Relaxed structures: Na3Mg2BiO6

One point defect at a time was put into Na3Mg2BiO6: Mg vacancy; Bi-on-Mg antisite; Li interstitial. The perfect cell has 36 atoms. Its lattice was held, and the atoms relaxed.

Na3Mg2BiO6 (C2/m), relaxed in PBEsol:
{"group": "C2/m", "cell": {"a": 5.438, "b": 9.422, "c": 5.725, "beta": 108.39}, "sites": [["Bi", "2d", 0, 0.5, 0.5], ["Mg", "4h", 0, 0.1665, 0.5], ["Na", "2a", 0, 0, 0], ["Na", "4g", 0, 0.3283, 0], ["O", "4i", 0.2391, 0, 0.7086], ["O", "8j", 0.2347, 0.3346, 0.7085]]}

A neutral Mg vacancy in Na3Mg2BiO6 (C2/m), 36-atom cell, spin-polarized, relaxed in r2SCAN:
35
Lattice="0.9108 -4.701 5.4085 0.9108 4.701 5.4085 -7.2286 0 5.4064" pbc="T T T"
O -1.834 0.009 1.583
Mg -0.899 1.564 2.709
O 0.028 -0.004 3.834
Na -1.802 -3.073 5.408
Na -1.802 -0.007 5.408
Na -1.802 3.092 5.408
O -6.425 -1.411 6.895
O -3.447 -3.119 6.95
O -0.88 -1.556 6.986
O -3.633 -0.004 6.981
O -6.314 1.546 6.982
O -0.886 1.548 6.965
O -3.599 3.157 6.987
Bi -2.721 -4.692 8.128
Mg -2.705 -1.565 8.132
Bi -5.417 -0.026 8.111
Bi 0.027 0.009 8.096
Mg -2.705 1.564 8.106
Mg -5.417 3.133 8.111
Mg 0.011 3.136 8.092
O 0.906 -1.544 9.237
O -1.771 0.009 9.232
O -4.519 1.546 9.24
O -1.814 3.145 9.239
O -1.808 -3.154 9.26
O -4.408 -1.411 9.327
O 0.754 1.582 9.274
O -4.436 4.528 9.333
Na -6.317 -4.632 10.726
Na -6.312 -1.684 10.723
Na -3.629 -3.082 10.792
Na -6.294 1.619 10.839
Na -3.605 0.069 10.905
Na -3.611 3.017 10.908
O -5.486 -0.173 12.298

A neutral Mg vacancy in Na3Mg2BiO6 (C2/m), 36-atom cell, spin-polarized, relaxed in PBEsol:
35
Lattice="0.9123 -4.711 5.4324 0.9123 4.711 5.4324 -7.2452 0 5.4311" pbc="T T T"
O -1.841 0.011 1.595
Mg -0.902 1.568 2.725
O 0.024 -0.004 3.851
Na -1.807 -3.086 5.432
Na -1.807 -0.007 5.432
Na -1.807 3.106 5.432
O -6.447 -1.407 6.924
O -3.448 -3.124 6.98
O -0.887 -1.564 7.018
O -3.637 -0.004 7.013
O -6.331 1.549 7.015
O -0.89 1.554 6.992
O -3.61 3.161 7.017
Bi -5.429 -0.029 8.148
Bi 0.032 0.01 8.126
Mg -2.712 1.568 8.139
Mg 0.012 3.142 8.127
Bi -2.734 -4.701 8.17
Mg -2.713 -1.569 8.17
O -1.811 -3.157 9.304
O 0.908 -1.55 9.279
O -1.773 0.011 9.269
O -4.528 1.549 9.28
O 0.746 1.587 9.317
O -1.815 3.147 9.278
O -4.412 -1.407 9.371
O -4.44 4.529 9.379
Na -3.639 -3.095 10.839
Na -6.325 -1.682 10.768
Na -6.307 1.616 10.889
Na -3.619 0.069 10.96
Na -3.621 3.029 10.96
O -5.506 -0.182 12.349
Mg -4.517 -1.566 13.58
Na -5.415 0.069 16.2

A neutral Bi-on-Mg antisite in Na3Mg2BiO6 (C2/m), 36-atom cell, spin-polarized, relaxed in r2SCAN:
36
Lattice="0.9108 -4.701 5.4085 0.9108 4.701 5.4085 -7.2286 0 5.4064" pbc="T T T"
O -1.813 -0.017 1.548
Bi -3.537 -0.043 2.714
Mg -0.897 1.556 2.688
O -0.074 -0.001 3.854
Na 0.846 1.608 5.349
Na 0.871 -4.689 5.423
Na -1.802 -3.083 5.408
Na -4.479 -1.591 5.412
Na 0.875 -1.591 5.404
Na -1.802 -0.019 5.408
Na -1.802 3.06 5.408
Na -4.451 1.608 5.467
O -6.482 -1.533 6.834
O -3.444 -3.157 6.914
O -6.355 1.65 6.941
O -0.918 -1.585 6.989
O -3.53 -0.001 6.962
O -0.899 1.534 6.991
O -3.588 3.172 6.989
Bi -5.417 -3.074 8.111
Mg -2.672 -1.542 8.13
Bi -0.068 -0.043 8.101
Bi -5.417 0.104 8.111
Mg -2.708 1.556 8.128
Mg -5.417 3.11 8.111
Mg -0.022 3.159 8.094
O -1.795 -3.167 9.233
O 0.894 -1.529 9.235
O -1.776 3.116 9.236
O -1.792 -0.017 9.267
O 0.75 1.544 9.311
O -4.478 1.65 9.281
O -4.401 4.587 9.311
O -4.351 -1.533 9.388
Na -3.565 0.012 10.801
O -5.522 -0.114 12.32

A neutral Bi-on-Mg antisite in Na3Mg2BiO6 (C2/m), 36-atom cell, spin-polarized, relaxed in PBEsol:
36
Lattice="0.9123 -4.711 5.4324 0.9123 4.711 5.4324 -7.2452 0 5.4311" pbc="T T T"
O -1.814 -0.018 1.556
Bi -3.546 -0.043 2.726
Mg -0.897 1.559 2.701
O -0.072 -0.002 3.871
Na 0.874 -4.699 5.449
Na -1.807 -3.095 5.432
Na -4.492 -1.589 5.435
Na 0.878 -1.589 5.429
Na -1.807 -0.017 5.432
Na 0.853 1.609 5.374
Na -1.807 3.072 5.432
Na -4.467 1.609 5.49
O -3.458 -3.161 6.943
O -6.49 -1.533 6.87
O -0.922 -1.59 7.019
O -3.542 -0.002 6.993
O -0.899 1.541 7.023
O -6.37 1.652 6.972
O -3.598 3.177 7.019
Bi -5.429 -3.087 8.148
Bi -0.068 -0.043 8.138
Bi -5.429 0.1 8.148
Mg -5.429 3.114 8.148
Mg -0.02 3.166 8.133
Mg -2.681 -1.545 8.164
Mg -2.717 1.559 8.163
O -1.802 -3.17 9.274
O 0.897 -1.534 9.277
O -1.8 -0.018 9.308
O -4.489 1.652 9.323
O -1.78 3.121 9.277
O -4.419 4.599 9.349
O -4.369 -1.533 9.425
O 0.757 1.55 9.353
Na -3.576 0.013 10.848
O -5.528 -0.112 12.378

A neutral Li interstitial in Na3Mg2BiO6 (C2/m), 36-atom cell, spin-polarized, relaxed in r2SCAN:
37
Lattice="0.9108 -4.701 5.4085 0.9108 4.701 5.4085 -7.2286 0 5.4064" pbc="T T T"
O -1.725 0.052 1.591
Mg -0.925 -1.523 2.78
O 0.022 0.038 3.906
Na 0.891 -4.66 5.436
Na -1.832 -3.07 5.418
Na 0.887 -1.594 5.449
Na -1.834 0.062 5.389
Na 0.894 1.661 5.439
Na -4.686 1.401 5.455
Na -1.514 3.115 5.543
O -3.695 -3.006 6.944
O -0.9 -1.5 6.972
O -3.664 0.039 6.988
O -6.347 1.572 7.021
O -0.906 1.565 7.027
O -6.327 -1.524 7.052
Mg -2.726 -1.532 7.916
Bi -2.731 -4.652 8.097
Mg -0.022 -3.095 8.14
Mg -2.735 1.619 8.094
Mg -5.439 -3.103 8.154
Bi -5.439 0.034 8.159
Bi -0.02 0.026 8.152
O 0.899 -1.526 9.246
O -4.541 1.626 9.22
O -1.835 -2.951 9.318
O -4.461 -1.486 9.327
O -1.843 -0.021 9.284
O 0.878 1.581 9.276
O -1.809 3.11 9.269
Li -2.683 -1.49 10.232
Na -3.643 3.154 10.777
Na -3.799 0.302 10.925
O -2.75 -1.565 12.186
O -5.486 0.048 12.4
Mg -4.527 -1.521 13.483
O -3.715 0.011 14.662

A neutral Li interstitial in Na3Mg2BiO6 (C2/m), 36-atom cell, spin-polarized, relaxed in PBEsol:
37
Lattice="0.9123 -4.711 5.4324 0.9123 4.711 5.4324 -7.2452 0 5.4311" pbc="T T T"
O -1.733 0.054 1.602
Mg -0.927 -1.526 2.793
O 0.019 0.038 3.924
Na -1.839 -3.08 5.439
Na -1.839 0.064 5.412
Na 0.892 -4.668 5.461
Na 0.888 -1.591 5.475
Na -4.7 1.394 5.484
Na 0.894 1.657 5.463
Na -1.509 3.127 5.573
O -3.702 -3.017 6.976
O -0.902 -1.507 7.002
O -3.671 0.04 7.018
O -6.343 -1.531 7.084
O -6.362 1.576 7.053
O -0.911 1.571 7.06
Mg -2.733 -1.535 7.949
Bi -2.739 -4.662 8.131
Mg -2.742 1.623 8.129
Mg -5.451 -3.109 8.193
Mg -0.023 -3.102 8.177
Bi -5.451 0.033 8.197
Bi -0.021 0.025 8.189
O 0.902 -1.533 9.289
O -1.853 -0.023 9.322
O -4.549 1.633 9.261
O 0.879 1.586 9.319
O -1.819 3.123 9.306
O -1.845 -2.963 9.354
O -4.468 -1.493 9.369
Li -2.689 -1.493 10.272
Na -3.65 3.164 10.825
Na -3.814 0.309 10.978
O -2.752 -1.561 12.239
O -5.497 0.048 12.459
Mg -4.538 -1.525 13.544
O -3.718 0.01 14.724
